Relaxed surfaces of BaGe2Ti10Tc8 (P4/nmm)

Miller indices refer to the conventional cell with roughly a = 4.4 Å, c = 36.6 Å. A slab's termination, or an adsorbate's site, needn't be the most stable one. Unless it was free, the lattice is the bulk crystal's, which may come from another functional.

A (001) slab (2 Ba, 4 Ge, 16 Tc and 20 Ti atoms), relaxed in r2SCAN:
42
Lattice="4.3996 0 0 0 4.3996 0 0 0 49.4032" pbc="T T F"
Ba 3.3 3.3 7.991
Ge 1.1 1.1 9.389
Ti 3.3 1.1 10.948
Ti 1.1 3.3 10.948
Tc 1.1 1.1 12.312
Tc 3.3 3.3 12.323
Ti 3.3 1.1 13.922
Ti 1.1 3.3 13.922
Tc 1.1 1.1 15.418
Tc 3.3 3.3 15.472
Ti 3.3 1.1 16.926
Ti 1.1 3.3 16.926
Tc 1.1 1.1 18.517
Ge 3.3 3.3 18.534
Ti 3.3 1.1 20.146
Ti 1.1 3.3 20.146
Tc 1.1 1.1 21.615
Tc 3.3 3.3 21.582
Ti 3.3 1.1 23.169
Ti 1.1 3.3 23.169
Tc 1.1 1.1 24.726
Tc 3.3 3.3 24.678
Ti 3.3 1.1 26.235
Ti 1.1 3.3 26.235
Tc 1.1 1.1 27.821
Tc 3.3 3.3 27.788
Ti 3.3 1.1 29.257
Ti 1.1 3.3 29.257
Ge 1.1 1.1 30.869
Tc 3.3 3.3 30.887
Ti 3.3 1.1 32.477
Ti 1.1 3.3 32.477
Tc 1.1 1.1 33.931
Tc 3.3 3.3 33.985
Ti 3.3 1.1 35.481
Ti 1.1 3.3 35.481
Tc 1.1 1.1 37.08
Tc 3.3 3.3 37.091
Ti 3.3 1.1 38.456
Ti 1.1 3.3 38.456
Ge 3.3 3.3 40.014
Ba 1.1 1.1 41.412

A (001) slab with Ba2 beyond the crystal's formula (4 Ba, 4 Ge, 16 Tc and 20 Ti atoms), relaxed in r2SCAN:
44
Lattice="4.3996 0 0 0 4.3996 0 0 0 58.4444" pbc="T T F"
Ba 1.1 1.1 8.779
Ba 3.3 3.3 12.459
Ge 1.1 1.1 13.932
Ti 3.3 1.1 15.461
Ti 1.1 3.3 15.461
Tc 1.1 1.1 16.838
Tc 3.3 3.3 16.849
Ti 3.3 1.1 18.443
Ti 1.1 3.3 18.443
Tc 1.1 1.1 19.944
Tc 3.3 3.3 19.995
Ti 3.3 1.1 21.449
Ti 1.1 3.3 21.449
Tc 1.1 1.1 23.04
Ge 3.3 3.3 23.06
Ti 3.3 1.1 24.669
Ti 1.1 3.3 24.669
Tc 1.1 1.1 26.138
Tc 3.3 3.3 26.103
Ti 3.3 1.1 27.69
Ti 1.1 3.3 27.69
Tc 1.1 1.1 29.246
Tc 3.3 3.3 29.198
Ti 3.3 1.1 30.754
Ti 1.1 3.3 30.754
Tc 1.1 1.1 32.341
Tc 3.3 3.3 32.307
Ti 3.3 1.1 33.776
Ti 1.1 3.3 33.776
Ge 1.1 1.1 35.385
Tc 3.3 3.3 35.405
Ti 3.3 1.1 36.995
Ti 1.1 3.3 36.995
Tc 1.1 1.1 38.449
Tc 3.3 3.3 38.501
Ti 3.3 1.1 40.002
Ti 1.1 3.3 40.002
Tc 1.1 1.1 41.595
Tc 3.3 3.3 41.606
Ti 3.3 1.1 42.983
Ti 1.1 3.3 42.983
Ge 3.3 3.3 44.512
Ba 1.1 1.1 45.986
Ba 3.3 3.3 49.665

A (001) slab with Ba4 beyond the crystal's formula (6 Ba, 4 Ge, 16 Tc and 20 Ti atoms), relaxed in r2SCAN:
46
Lattice="4.3996 0 0 0 4.3996 0 0 0 61.4695" pbc="T T F"
Ba 3.3 3.3 6.939
Ba 1.1 1.1 10.265
Ba 3.3 3.3 13.988
Ge 1.1 1.1 15.444
Ti 3.3 1.1 16.975
Ti 1.1 3.3 16.975
Tc 1.1 1.1 18.349
Tc 3.3 3.3 18.361
Ti 3.3 1.1 19.956
Ti 1.1 3.3 19.956
Tc 1.1 1.1 21.455
Tc 3.3 3.3 21.507
Ti 3.3 1.1 22.962
Ti 1.1 3.3 22.962
Tc 1.1 1.1 24.551
Ge 3.3 3.3 24.571
Ti 3.3 1.1 26.181
Ti 1.1 3.3 26.181
Tc 1.1 1.1 27.65
Tc 3.3 3.3 27.616
Ti 3.3 1.1 29.202
Ti 1.1 3.3 29.202
Tc 3.3 3.3 30.711
Tc 1.1 1.1 30.759
Ti 3.3 1.1 32.267
Ti 1.1 3.3 32.267
Tc 3.3 3.3 33.82
Tc 1.1 1.1 33.854
Ti 3.3 1.1 35.289
Ti 1.1 3.3 35.289
Ge 1.1 1.1 36.898
Tc 3.3 3.3 36.918
Ti 3.3 1.1 38.508
Ti 1.1 3.3 38.508
Tc 1.1 1.1 39.962
Tc 3.3 3.3 40.014
Ti 3.3 1.1 41.513
Ti 1.1 3.3 41.513
Tc 1.1 1.1 43.109
Tc 3.3 3.3 43.12
Ti 3.3 1.1 44.494
Ti 1.1 3.3 44.494
Ge 3.3 3.3 46.025
Ba 1.1 1.1 47.482
Ba 3.3 3.3 51.205
Ba 1.1 1.1 54.531
